Relaxed structures from a DFT study of Ag at the Σ7 (111) twist grain boundary in fcc Cu

They can include metastable forms and reference structures, such as a clean host or a free molecule. Learned potentials proposed many of the starting structures, and made any amorphous part.

A periodic cell (AgCu272), relaxed in r2SCAN with the first 42 atoms held:
273
Lattice="10.0342 5.7932 0 -10.0342 5.7932 0 0.9193 1.8469 27.0566" pbc="T T T"
Cu -2.649 2.04 0.041
Cu -4.966 2.892 0.038
Cu 1.723 2.892 0.038
Cu -0.711 3.716 0.015
Cu 5.978 3.716 0.015
Cu -7.898 6.226 0.034
Cu -1.209 6.226 0.034
Cu 5.481 6.226 0.034
Cu -5.994 7.833 0.041
Cu 0.696 7.833 0.041
Cu -1.621 8.685 0.038
Cu 2.634 9.509 0.015
Cu -0.296 1.278 0.087
Cu -3.052 4.601 0.088
Cu 3.637 4.601 0.088
Cu -5.489 5.315 0.107
Cu 1.201 5.315 0.107
Cu 7.89 5.315 0.107
Cu -3.64 7.071 0.087
Cu 3.049 7.071 0.087
Cu 0.293 10.394 0.088
Cu 1.228 2.668 24.914
Cu -2.705 5.989 24.91
Cu 3.984 5.988 24.91
Cu -4.551 7.746 24.891
Cu 2.138 7.746 24.891
Cu 8.828 7.746 24.891
Cu -2.117 8.461 24.914
Cu 4.572 8.461 24.914
Cu 0.64 11.782 24.91
Cu 3.565 3.552 24.982
Cu -0.69 4.374 24.962
Cu -5.063 5.232 24.956
Cu 1.626 5.232 24.956
Cu -6.964 6.836 24.963
Cu -0.274 6.836 24.963
Cu 6.415 6.836 24.963
Cu 0.22 9.345 24.982
Cu 6.91 9.345 24.982
Cu -4.034 10.167 24.962
Cu 2.655 10.167 24.962
Cu -1.718 11.024 24.956
Cu 2.628 1.789 2.118
Cu 0.246 2.634 2.11
Cu -2.144 3.436 2.106
Cu 4.546 3.437 2.108
Cu -4.526 4.268 2.132
Cu 2.164 4.267 2.135
Cu -6.944 5.1 2.112
Cu -0.254 5.098 2.113
Cu 6.434 5.099 2.113
Cu -9.32 5.945 2.127
Cu -2.63 5.944 2.128
Cu 4.059 5.944 2.13
Cu -5.026 6.753 2.131
Cu 1.663 6.751 2.131
Cu 8.352 6.752 2.13
Cu -0.717 7.581 2.117
Cu 5.972 7.582 2.118
Cu -3.099 8.427 2.109
Cu 3.591 8.427 2.11
Cu 1.202 9.23 2.106
Cu -1.181 10.06 2.131
Cu 1.19 1.52 4.178
Cu -1.198 2.343 4.176
Cu -3.586 3.167 4.181
Cu 3.106 3.166 4.184
Cu -5.977 4.001 4.178
Cu 0.711 3.999 4.182
Cu -1.681 4.822 4.176
Cu 5.008 4.824 4.179
Cu -4.064 5.654 4.185
Cu 2.623 5.652 4.19
Cu 9.312 5.653 4.182
Cu -6.457 6.479 4.181
Cu 0.231 6.475 4.181
Cu 6.918 6.478 4.181
Cu -2.155 7.311 4.179
Cu 4.533 7.313 4.182
Cu -4.541 8.136 4.179
Cu 2.148 8.135 4.177
Cu -0.239 8.958 4.177
Cu -2.634 9.793 4.178
Cu 1.665 10.617 4.172
Cu -0.252 1.242 6.236
Cu 1.661 2.893 6.245
Cu -0.73 3.721 6.242
Cu -3.118 4.547 6.243
Cu 3.572 4.547 6.247
Cu -5.502 5.379 6.241
Cu 1.183 5.375 6.249
Cu 7.871 5.378 6.239
Cu -7.895 6.205 6.234
Cu -1.208 6.198 6.237
Cu 5.481 6.205 6.242
Cu -3.593 7.033 6.244
Cu 3.094 7.033 6.246
Cu -5.982 7.858 6.247
Cu 0.706 7.854 6.238
Cu 7.391 7.86 6.241
Cu -1.685 8.684 6.236
Cu 5.003 8.689 6.244
Cu -4.074 9.516 6.243
Cu 2.617 9.516 6.235
Cu 0.226 10.34 6.231
Cu 0.215 2.619 8.304
Cu -2.174 3.446 8.309
Cu 4.519 3.445 8.312
Cu -4.556 4.269 8.307
Cu 2.132 4.266 8.311
Cu -6.933 5.106 8.288
Cu -0.255 5.097 8.307
Cu 6.434 5.104 8.305
Cu -2.648 5.924 8.303
Cu 4.041 5.928 8.303
Cu -5.029 6.758 8.311
Cu 1.655 6.756 8.312
Cu 8.339 6.763 8.296
Cu -7.422 7.579 8.308
Cu -0.739 7.568 8.291
Cu 5.949 7.583 8.307
Cu -3.127 8.413 8.306
Cu 3.558 8.416 8.307
Cu 1.174 9.235 8.287
Cu -1.216 10.06 8.286
Cu 0.698 11.724 8.279
Cu -0.279 8.921 10.323
Cu 1.683 10.628 10.301
Cu -0.752 11.443 10.315
Cu 1.158 1.516 10.352
Cu -1.229 2.354 10.376
Cu -3.615 3.156 10.38
Cu 3.077 3.151 10.382
Cu 0.695 3.993 10.374
Cu -1.686 4.827 10.364
Cu 5.003 4.829 10.359
Cu -4.082 5.638 10.367
Cu 2.608 5.638 10.364
Cu -6.455 6.481 10.378
Cu 0.229 6.474 10.378
Cu 6.912 6.486 10.372
Cu -2.189 7.307 10.36
Cu 4.498 7.314 10.36
Cu -4.569 8.142 10.383
Cu 2.115 8.148 10.383
Cu -2.648 9.789 10.367
Cu 4.044 9.793 10.37
Cu 0.276 10.291 12.217
Cu -3.072 4.512 12.408
Cu 3.615 4.506 12.403
Cu 7.857 5.357 12.441
Cu -7.929 6.253 12.385
Cu -1.223 6.267 12.397
Cu 5.458 6.266 12.392
Cu -3.658 6.985 12.411
Cu 3.024 6.988 12.411
Cu 9.713 6.98 12.388
Cu -4.065 9.537 12.443
Cu 2.626 9.553 12.448
Cu 1.604 2.885 12.459
Cu -0.714 3.746 12.457
Cu 1.188 5.349 12.451
Cu -5.506 5.353 12.464
Cu -6 7.854 12.48
Cu 0.691 7.868 12.478
Cu 7.379 7.867 12.474
Cu -1.732 8.69 12.459
Cu 4.947 8.686 12.456
Cu 0.3 1.684 14.624
Cu 2.652 2.391 14.596
Cu -1.73 3.238 14.597
Cu 0.715 4.081 14.57
Cu 3.056 4.936 14.649
Cu -5.459 6.578 14.594
Cu 1.218 6.558 14.585
Cu 7.836 6.601 14.589
Cu 3.654 7.396 14.646
Cu -0.703 8.101 14.599
Cu 5.98 8.19 14.599
Cu -5.076 9.026 14.591
Cu 1.69 8.974 14.607
Cu -2.695 9.826 14.569
Cu 4.072 9.846 14.575
Ag -0.268 10.721 14.555
Cu -3.634 4.937 14.656
Cu -1.207 5.641 14.665
Cu 5.475 5.657 14.664
Cu -3.055 7.396 14.653
Cu 2.231 11.471 14.671
Cu -0.251 2.991 16.672
Cu 2.137 3.785 16.669
Cu -2.166 4.615 16.704
Cu 4.523 4.612 16.697
Cu -6.423 5.445 16.692
Cu 6.943 5.442 16.674
Cu 0.252 5.454 16.676
Cu -4.061 6.289 16.7
Cu 2.629 6.291 16.689
Cu 9.31 6.314 16.713
Cu -8.362 7.098 16.685
Cu -1.671 7.092 16.703
Cu 5.029 7.096 16.697
Cu -5.981 7.927 16.681
Cu 0.716 7.933 16.68
Cu 7.399 7.934 16.686
Cu -3.602 8.767 16.676
Cu 3.112 8.768 16.681
Cu -1.217 9.559 16.699
Cu 5.49 9.577 16.681
Cu 1.209 10.405 16.721
Cu 1.186 2.698 18.74
Cu 3.572 3.521 18.749
Cu -0.72 4.358 18.749
Cu 1.671 5.18 18.744
Cu -6.935 6.832 18.749
Cu -4.55 7.666 18.749
Cu 2.145 7.667 18.746
Cu 4.536 8.489 18.75
Cu -4.066 10.147 18.747
Cu -3.114 3.522 18.758
Cu -5.016 5.178 18.756
Cu -2.634 6.006 18.761
Cu 4.056 6.007 18.753
Cu -0.242 6.835 18.751
Cu 6.45 6.831 18.751
Cu 8.833 7.674 18.753
Cu -2.164 8.487 18.753
Cu 0.23 9.314 18.757
Cu 2.63 10.144 18.759
Cu -1.675 10.973 18.75
Cu 0.712 11.801 18.757
Cu -1.684 3.255 20.817
Cu 0.71 4.086 20.809
Cu -3.593 4.909 20.824
Cu 3.096 4.909 20.816
Cu -1.206 5.734 20.817
Cu 5.483 5.733 20.814
Cu -5.512 6.568 20.813
Cu 1.18 6.567 20.81
Cu 7.87 6.568 20.813
Cu -3.121 7.393 20.811
Cu 3.571 7.392 20.808
Cu 10.261 7.394 20.808
Cu -7.423 8.221 20.814
Cu -0.734 8.22 20.818
Cu 5.958 8.22 20.818
Cu -5.031 9.047 20.813
Cu 1.66 9.045 20.817
Cu -2.636 9.88 20.813
Cu 4.056 9.878 20.816
Cu -0.248 10.702 20.819
Cu 2.138 11.526 20.817
Cu -0.24 2.994 22.864
Cu 2.141 3.823 22.889
Cu -2.158 4.627 22.889
Cu 4.531 4.627 22.887
Cu 0.223 5.471 22.877
Cu 6.912 5.472 22.878
Cu -4.087 6.302 22.867
Cu 2.603 6.301 22.864
Cu -8.38 7.11 22.869
Cu -1.691 7.11 22.871
Cu 4.998 7.109 22.869
Cu -6.004 7.955 22.882
Cu 0.685 7.953 22.883
Cu 7.376 7.954 22.884
Cu -3.586 8.787 22.864
Cu 3.104 8.786 22.865
Cu -1.204 9.617 22.89
Cu 5.486 9.616 22.892
Cu 1.186 10.419 22.889
Cu 3.567 11.265 22.88
Cu -0.741 12.095 22.865

A periodic cell (AgCu272), relaxed in r2SCAN with the first 42 atoms held:
273
Lattice="10.0342 5.7932 0 -10.0342 5.7932 0 0.9193 1.8469 27.0566" pbc="T T T"
Cu -2.649 2.04 0.041
Cu -4.966 2.892 0.038
Cu 1.723 2.892 0.038
Cu -0.711 3.716 0.015
Cu 5.978 3.716 0.015
Cu -7.898 6.226 0.034
Cu -1.209 6.226 0.034
Cu 5.481 6.226 0.034
Cu -5.994 7.833 0.041
Cu 0.696 7.833 0.041
Cu -1.621 8.685 0.038
Cu 2.634 9.509 0.015
Cu -0.296 1.278 0.087
Cu -3.052 4.601 0.088
Cu 3.637 4.601 0.088
Cu -5.489 5.315 0.107
Cu 1.201 5.315 0.107
Cu 7.89 5.315 0.107
Cu -3.64 7.071 0.087
Cu 3.049 7.071 0.087
Cu 0.293 10.394 0.088
Cu 1.228 2.668 24.914
Cu -2.705 5.989 24.91
Cu 3.984 5.988 24.91
Cu -4.551 7.746 24.891
Cu 2.138 7.746 24.891
Cu 8.828 7.746 24.891
Cu -2.117 8.461 24.914
Cu 4.572 8.461 24.914
Cu 0.64 11.782 24.91
Cu 3.565 3.552 24.982
Cu -0.69 4.374 24.962
Cu -5.063 5.232 24.956
Cu 1.626 5.232 24.956
Cu -6.964 6.836 24.963
Cu -0.274 6.836 24.963
Cu 6.415 6.836 24.963
Cu 0.22 9.345 24.982
Cu 6.91 9.345 24.982
Cu -4.034 10.167 24.962
Cu 2.655 10.167 24.962
Cu -1.718 11.024 24.956
Cu 2.64 1.788 2.118
Cu 0.258 2.634 2.108
Cu -2.131 3.438 2.107
Cu 4.558 3.437 2.107
Cu -4.514 4.269 2.133
Cu 2.175 4.267 2.132
Cu -6.933 5.1 2.114
Cu -0.244 5.1 2.114
Cu 6.446 5.1 2.114
Cu -9.31 5.945 2.127
Cu -2.619 5.945 2.13
Cu 4.071 5.945 2.127
Cu -5.015 6.753 2.133
Cu 1.674 6.752 2.13
Cu 8.364 6.753 2.131
Cu -0.706 7.582 2.119
Cu 5.985 7.583 2.117
Cu -3.088 8.428 2.111
Cu 3.602 8.428 2.108
Cu 1.212 9.231 2.106
Cu -1.171 10.062 2.133
Cu 1.211 1.519 4.178
Cu -1.173 2.345 4.177
Cu -3.56 3.169 4.18
Cu 3.128 3.166 4.18
Cu -5.956 4.002 4.178
Cu 0.734 4 4.178
Cu -1.658 4.826 4.179
Cu 5.031 4.824 4.176
Cu -4.044 5.655 4.189
Cu 2.645 5.653 4.182
Cu 9.333 5.655 4.186
Cu -6.437 6.478 4.184
Cu 0.252 6.479 4.181
Cu 6.943 6.48 4.181
Cu -2.134 7.315 4.183
Cu 4.557 7.315 4.175
Cu -4.52 8.137 4.18
Cu 2.169 8.138 4.173
Cu -0.219 8.962 4.181
Cu -2.612 9.795 4.182
Cu 1.684 10.619 4.176
Cu -0.218 1.242 6.242
Cu -2.602 2.069 6.241
Cu 1.692 2.89 6.238
Cu -0.694 3.725 6.242
Cu 3.604 4.546 6.236
Cu -3.084 4.55 6.245
Cu -5.474 5.378 6.247
Cu 1.216 5.377 6.238
Cu 7.904 5.38 6.247
Cu -7.866 6.204 6.242
Cu -1.174 6.207 6.243
Cu 5.517 6.207 6.234
Cu -3.562 7.035 6.247
Cu 3.127 7.035 6.23
Cu -5.951 7.858 6.247
Cu 0.736 7.862 6.238
Cu -1.653 8.69 6.246
Cu 5.041 8.691 6.236
Cu -4.043 9.518 6.245
Cu 2.646 9.52 6.234
Cu 0.254 10.346 6.24
Cu 0.259 2.621 8.305
Cu 4.559 3.446 8.311
Cu -2.123 3.45 8.309
Cu -4.513 4.27 8.306
Cu 2.171 4.258 8.288
Cu -6.903 5.105 8.305
Cu -0.208 5.106 8.307
Cu 6.477 5.107 8.306
Cu -2.602 5.931 8.303
Cu 4.088 5.929 8.278
Cu -4.989 6.758 8.312
Cu 1.697 6.76 8.287
Cu 8.391 6.761 8.31
Cu -7.382 7.579 8.309
Cu -0.691 7.585 8.31
Cu 6.008 7.587 8.292
Cu -3.087 8.417 8.31
Cu 3.605 8.42 8.283
Cu 1.208 9.25 8.294
Cu -1.175 10.066 8.31
Cu 0.738 11.725 8.302
Cu 2.652 5.611 10.301
Cu 4.579 7.322 10.307
Cu 2.157 8.168 10.325
Cu 1.214 1.521 10.362
Cu -1.169 2.352 10.382
Cu -3.55 3.163 10.376
Cu 3.128 3.153 10.382
Cu 0.744 3.996 10.37
Cu -1.629 4.835 10.363
Cu 5.053 4.835 10.358
Cu -4.028 5.638 10.362
Cu -6.405 6.483 10.377
Cu 0.293 6.485 10.377
Cu 6.978 6.485 10.374
Cu -2.129 7.314 10.36
Cu -4.517 8.147 10.385
Cu -0.22 8.955 10.383
Cu -2.605 9.796 10.375
Cu 4.087 9.795 10.364
Cu 1.706 10.631 10.361
Cu -0.688 11.432 10.366
Cu 3.088 6.983 12.207
Cu -3.001 4.521 12.416
Cu 3.679 4.533 12.409
Cu -7.84 6.264 12.396
Cu -1.142 6.27 12.396
Cu 5.528 6.28 12.381
Cu -3.592 6.985 12.398
Cu 9.788 6.98 12.403
Cu -1.688 8.695 12.447
Cu 5.018 8.709 12.431
Cu 2.678 9.531 12.45
Cu 0.335 10.309 12.416
Cu 1.661 2.902 12.457
Cu -0.662 3.744 12.45
Cu 1.261 5.349 12.46
Cu -5.439 5.358 12.453
Cu 7.932 5.353 12.466
Cu -5.946 7.871 12.478
Cu 0.757 7.863 12.48
Cu 7.442 7.864 12.476
Cu -4.016 9.545 12.458
Cu 2.606 2.352 14.605
Cu -1.738 3.242 14.589
Cu 0.66 4.049 14.575
Cu -3.682 4.945 14.637
Cu 5.489 5.611 14.648
Cu 1.085 6.531 14.605
Cu -5.525 6.578 14.591
Cu 7.858 6.571 14.597
Ag 3.573 7.396 14.556
Cu -0.747 8.161 14.597
Cu 6.012 8.201 14.593
Cu -5.097 9.019 14.588
Cu 1.532 9.073 14.587
Cu -2.651 9.839 14.571
Cu 4.019 9.924 14.571
Cu -0.348 10.74 14.638
Cu 0.24 1.622 14.663
Cu 2.98 4.848 14.651
Cu -1.281 5.653 14.662
Cu -3.105 7.415 14.657
Cu 2.074 11.465 14.669
Cu -0.292 2.978 16.683
Cu 2.091 3.772 16.687
Cu -2.214 4.61 16.697
Cu 4.484 4.617 16.689
Cu 0.195 5.436 16.685
Cu 6.911 5.442 16.679
Cu -6.482 5.458 16.68
Cu -4.104 6.289 16.69
Cu 2.569 6.264 16.715
Cu 9.278 6.287 16.697
Cu -8.398 7.099 16.706
Cu -1.707 7.097 16.696
Cu 5.006 7.091 16.716
Cu -6.013 7.935 16.682
Cu 0.679 7.926 16.678
Cu 7.371 7.929 16.685
Cu -3.631 8.777 16.673
Cu 3.047 8.793 16.701
Cu -1.237 9.573 16.67
Cu 5.44 9.576 16.666
Cu 1.135 10.412 16.703
Cu 5.936 4.354 18.745
Cu -5.05 5.179 18.744
Cu -0.274 6.832 18.75
Cu -4.575 7.667 18.745
Cu -2.189 8.49 18.743
Cu 4.501 8.49 18.748
Cu -1.702 10.969 18.748
Cu 1.152 2.696 18.755
Cu -3.15 3.518 18.75
Cu 3.543 3.523 18.751
Cu -0.758 4.351 18.752
Cu 1.633 5.174 18.757
Cu -2.666 6.006 18.752
Cu 4.025 6.004 18.757
Cu -6.962 6.837 18.753
Cu 6.421 6.829 18.757
Cu 2.112 7.665 18.752
Cu 8.802 7.664 18.752
Cu 0.2 9.312 18.751
Cu 2.591 10.153 18.756
Cu 0.68 11.8 18.761
Cu -1.709 3.251 20.816
Cu 0.685 4.085 20.816
Cu -3.615 4.908 20.816
Cu 3.074 4.908 20.82
Cu -1.228 5.733 20.815
Cu 5.462 5.731 20.816
Cu -5.529 6.567 20.811
Cu 1.158 6.567 20.814
Cu 7.849 6.565 20.814
Cu -3.139 7.392 20.806
Cu 3.55 7.392 20.809
Cu 10.239 7.392 20.813
Cu -7.443 8.222 20.818
Cu -0.754 8.22 20.815
Cu 5.935 8.219 20.818
Cu -5.051 9.045 20.812
Cu 1.639 9.046 20.816
Cu -2.657 9.878 20.809
Cu 4.033 9.879 20.812
Cu -0.269 10.7 20.819
Cu 2.118 11.528 20.818
Cu -0.253 2.993 22.865
Cu 2.13 3.823 22.891
Cu -2.17 4.626 22.887
Cu 4.52 4.625 22.887
Cu 0.211 5.472 22.879
Cu 6.901 5.471 22.878
Cu -4.097 6.301 22.864
Cu 2.592 6.301 22.866
Cu -8.391 7.11 22.871
Cu -1.702 7.11 22.869
Cu 4.987 7.109 22.87
Cu -6.014 7.954 22.883
Cu 0.674 7.954 22.884
Cu 7.364 7.953 22.884
Cu -3.596 8.786 22.862
Cu 3.093 8.787 22.863
Cu -1.215 9.616 22.889
Cu 5.475 9.616 22.889
Cu 1.176 10.419 22.888
Cu 3.557 11.265 22.878
Cu -0.752 12.093 22.867

A periodic cell (AgCu272), relaxed in r2SCAN with the first 42 atoms held:
273
Lattice="10.0342 5.7932 0 -10.0342 5.7932 0 0.9193 1.8469 27.0566" pbc="T T T"
Cu -2.649 2.04 0.041
Cu -4.966 2.892 0.038
Cu 1.723 2.892 0.038
Cu -0.711 3.716 0.015
Cu 5.978 3.716 0.015
Cu -7.898 6.226 0.034
Cu -1.209 6.226 0.034
Cu 5.481 6.226 0.034
Cu -5.994 7.833 0.041
Cu 0.696 7.833 0.041
Cu -1.621 8.685 0.038
Cu 2.634 9.509 0.015
Cu -0.296 1.278 0.087
Cu -3.052 4.601 0.088
Cu 3.637 4.601 0.088
Cu -5.489 5.315 0.107
Cu 1.201 5.315 0.107
Cu 7.89 5.315 0.107
Cu -3.64 7.071 0.087
Cu 3.049 7.071 0.087
Cu 0.293 10.394 0.088
Cu 1.228 2.668 24.914
Cu -2.705 5.989 24.91
Cu 3.984 5.988 24.91
Cu -4.551 7.746 24.891
Cu 2.138 7.746 24.891
Cu 8.828 7.746 24.891
Cu -2.117 8.461 24.914
Cu 4.572 8.461 24.914
Cu 0.64 11.782 24.91
Cu 3.565 3.552 24.982
Cu -0.69 4.374 24.962
Cu -5.063 5.232 24.956
Cu 1.626 5.232 24.956
Cu -6.964 6.836 24.963
Cu -0.274 6.836 24.963
Cu 6.415 6.836 24.963
Cu 0.22 9.345 24.982
Cu 6.91 9.345 24.982
Cu -4.034 10.167 24.962
Cu 2.655 10.167 24.962
Cu -1.718 11.024 24.956
Cu 2.629 1.788 2.118
Cu 0.247 2.633 2.11
Cu -2.142 3.435 2.106
Cu 4.548 3.436 2.108
Cu -4.524 4.267 2.132
Cu 2.165 4.266 2.134
Cu -6.943 5.099 2.113
Cu -0.253 5.098 2.113
Cu 6.436 5.098 2.113
Cu -9.319 5.944 2.128
Cu -2.629 5.943 2.128
Cu 4.06 5.943 2.129
Cu -5.025 6.752 2.131
Cu 1.665 6.751 2.131
Cu 8.354 6.751 2.131
Cu -0.715 7.58 2.118
Cu 5.974 7.58 2.117
Cu -3.097 8.426 2.11
Cu 3.592 8.426 2.11
Cu 1.203 9.229 2.107
Cu -1.18 10.059 2.133
Cu 1.193 1.518 4.18
Cu -1.194 2.34 4.176
Cu -3.582 3.164 4.179
Cu 3.109 3.164 4.183
Cu -5.975 3.999 4.178
Cu 0.715 3.998 4.181
Cu -1.677 4.82 4.175
Cu 5.012 4.821 4.178
Cu -4.063 5.652 4.185
Cu 2.627 5.651 4.188
Cu 9.316 5.65 4.186
Cu -6.456 6.476 4.181
Cu 0.235 6.475 4.181
Cu 6.922 6.475 4.18
Cu -2.151 7.31 4.178
Cu 4.537 7.311 4.181
Cu -4.539 8.134 4.178
Cu 2.152 8.134 4.178
Cu -0.236 8.957 4.18
Cu -2.63 9.79 4.179
Cu 1.667 10.615 4.176
Cu -0.246 1.236 6.239
Cu 1.666 2.89 6.244
Cu -0.725 3.717 6.239
Cu -3.114 4.544 6.237
Cu 3.576 4.543 6.245
Cu -5.5 5.375 6.241
Cu 1.189 5.372 6.246
Cu 7.876 5.372 6.242
Cu -7.892 6.201 6.239
Cu -1.202 6.198 6.236
Cu 5.486 6.2 6.24
Cu -3.589 7.031 6.24
Cu 3.099 7.03 6.244
Cu -5.979 7.855 6.245
Cu 0.712 7.854 6.242
Cu 7.397 7.855 6.238
Cu -1.679 8.683 6.24
Cu 5.008 8.685 6.24
Cu -4.07 9.512 6.242
Cu 2.62 9.513 6.239
Cu 0.231 10.337 6.24
Cu 0.223 2.613 8.304
Cu -2.169 3.441 8.298
Cu 4.525 3.439 8.31
Cu -4.552 4.265 8.3
Cu 2.139 4.261 8.308
Cu -6.931 5.101 8.296
Cu -0.247 5.092 8.3
Cu 6.441 5.098 8.304
Cu -2.641 5.921 8.292
Cu 4.048 5.923 8.3
Cu -5.022 6.755 8.306
Cu 1.663 6.751 8.31
Cu 8.346 6.756 8.296
Cu -7.418 7.575 8.308
Cu -0.729 7.569 8.296
Cu 5.955 7.578 8.301
Cu -3.12 8.411 8.304
Cu 3.564 8.411 8.304
Cu 1.181 9.232 8.303
Cu -1.208 10.057 8.299
Cu 0.704 11.717 8.294
Cu -1.681 4.82 10.346
Cu -2.182 7.299 10.348
Cu -0.27 8.92 10.349
Cu 1.691 10.622 10.334
Cu -0.747 11.448 10.333
Cu 1.169 1.509 10.362
Cu -1.227 2.355 10.364
Cu 3.086 3.145 10.38
Cu -3.609 3.151 10.369
Cu 0.703 3.985 10.37
Cu 5.01 4.822 10.357
Cu -4.073 5.63 10.353
Cu 2.614 5.628 10.36
Cu -6.438 6.479 10.371
Cu 0.237 6.462 10.369
Cu 6.915 6.485 10.366
Cu 4.505 7.309 10.354
Cu -4.554 8.14 10.381
Cu 2.123 8.136 10.384
Cu -2.64 9.788 10.373
Cu 4.052 9.784 10.366
Cu -0.711 3.759 12.448
Cu -3.065 4.501 12.395
Cu 3.623 4.501 12.402
Cu 7.812 5.379 12.447
Cu -1.226 6.241 12.378
Cu -7.847 6.299 12.4
Cu 5.454 6.26 12.386
Cu -3.657 6.96 12.405
Cu 3.045 6.961 12.406
Cu 9.704 7.059 12.392
Cu 1.618 2.895 12.458
Cu -5.485 5.338 12.455
Cu 1.201 5.333 12.461
Cu 0.706 7.784 12.478
Cu -5.968 7.868 12.479
Cu 7.378 7.865 12.477
Cu -1.787 8.635 12.459
Cu 4.979 8.674 12.456
Cu -4.064 9.537 12.457
Cu 2.694 9.493 12.459
Ag 0.265 10.311 12.494
Cu 2.641 2.374 14.595
Cu -1.722 3.237 14.589
Cu 0.706 4.055 14.571
Cu -3.637 4.945 14.638
Cu 3.052 4.939 14.644
Cu -5.489 6.569 14.585
Cu 1.207 6.563 14.6
Cu 7.904 6.575 14.592
Cu -3.055 7.418 14.639
Cu 3.642 7.412 14.641
Cu -0.698 8.181 14.601
Cu 5.993 8.176 14.602
Cu -5.071 9.029 14.599
Cu 1.639 9.012 14.618
Cu -2.627 9.856 14.571
Cu 4.06 9.856 14.576
Cu 0.287 1.608 14.65
Cu -1.203 5.663 14.657
Cu 5.493 5.657 14.658
Cu 2.133 11.442 14.674
Cu -0.306 10.738 14.828
Cu -0.254 2.989 16.671
Cu 2.136 3.786 16.666
Cu -2.17 4.619 16.69
Cu 4.521 4.618 16.692
Cu -6.439 5.448 16.678
Cu 0.247 5.449 16.674
Cu 6.944 5.448 16.674
Cu -4.069 6.293 16.684
Cu 2.626 6.293 16.688
Cu 9.305 6.319 16.746
Cu -8.363 7.099 16.697
Cu -1.675 7.097 16.692
Cu 5.024 7.099 16.69
Cu -5.983 7.931 16.677
Cu 0.708 7.931 16.688
Cu 7.399 7.938 16.682
Cu -3.602 8.773 16.67
Cu 3.102 8.772 16.677
Cu -1.223 9.559 16.723
Cu 5.485 9.581 16.669
Cu 1.193 10.404 16.741
Cu 1.181 2.702 18.742
Cu -3.119 3.526 18.75
Cu 3.569 3.524 18.746
Cu -0.726 4.36 18.746
Cu 5.965 4.355 18.744
Cu -5.021 5.181 18.744
Cu 1.667 5.183 18.742
Cu 4.054 6.009 18.75
Cu -6.936 6.834 18.749
Cu -0.248 6.835 18.75
Cu 6.446 6.834 18.748
Cu -4.553 7.667 18.743
Cu 2.143 7.669 18.747
Cu 4.533 8.491 18.744
Cu -2.64 6.008 18.751
Cu 8.827 7.681 18.763
Cu -2.17 8.485 18.758
Cu 0.226 9.313 18.771
Cu 2.629 10.147 18.761
Cu -1.681 10.975 18.765
Cu 0.71 11.804 18.773
Cu -1.689 3.259 20.818
Cu 0.706 4.089 20.808
Cu -3.596 4.91 20.817
Cu 3.094 4.91 20.814
Cu -1.21 5.736 20.814
Cu 5.481 5.734 20.812
Cu -5.513 6.568 20.81
Cu 1.177 6.569 20.809
Cu 7.866 6.571 20.817
Cu -3.125 7.392 20.81
Cu 3.57 7.394 20.806
Cu 10.259 7.398 20.813
Cu -7.426 8.223 20.813
Cu -0.738 8.22 20.822
Cu 5.956 8.222 20.815
Cu -5.034 9.047 20.811
Cu 1.659 9.046 20.82
Cu -2.641 9.879 20.816
Cu 4.055 9.879 20.814
Cu -0.251 10.703 20.828
Cu 2.138 11.527 20.821
Cu -0.242 2.996 22.864
Cu 2.14 3.824 22.888
Cu -2.16 4.629 22.889
Cu 4.529 4.627 22.885
Cu 0.221 5.473 22.877
Cu 6.91 5.473 22.879
Cu -4.089 6.301 22.866
Cu 2.602 6.302 22.863
Cu -8.381 7.111 22.87
Cu -1.694 7.11 22.87
Cu 4.998 7.11 22.868
Cu -6.006 7.955 22.881
Cu 0.684 7.954 22.884
Cu 7.374 7.956 22.884
Cu -3.589 8.787 22.864
Cu 3.104 8.786 22.864
Cu -1.206 9.617 22.893
Cu 5.486 9.617 22.89
Cu 1.186 10.42 22.891
Cu 3.567 11.265 22.879
Cu -0.743 12.096 22.868
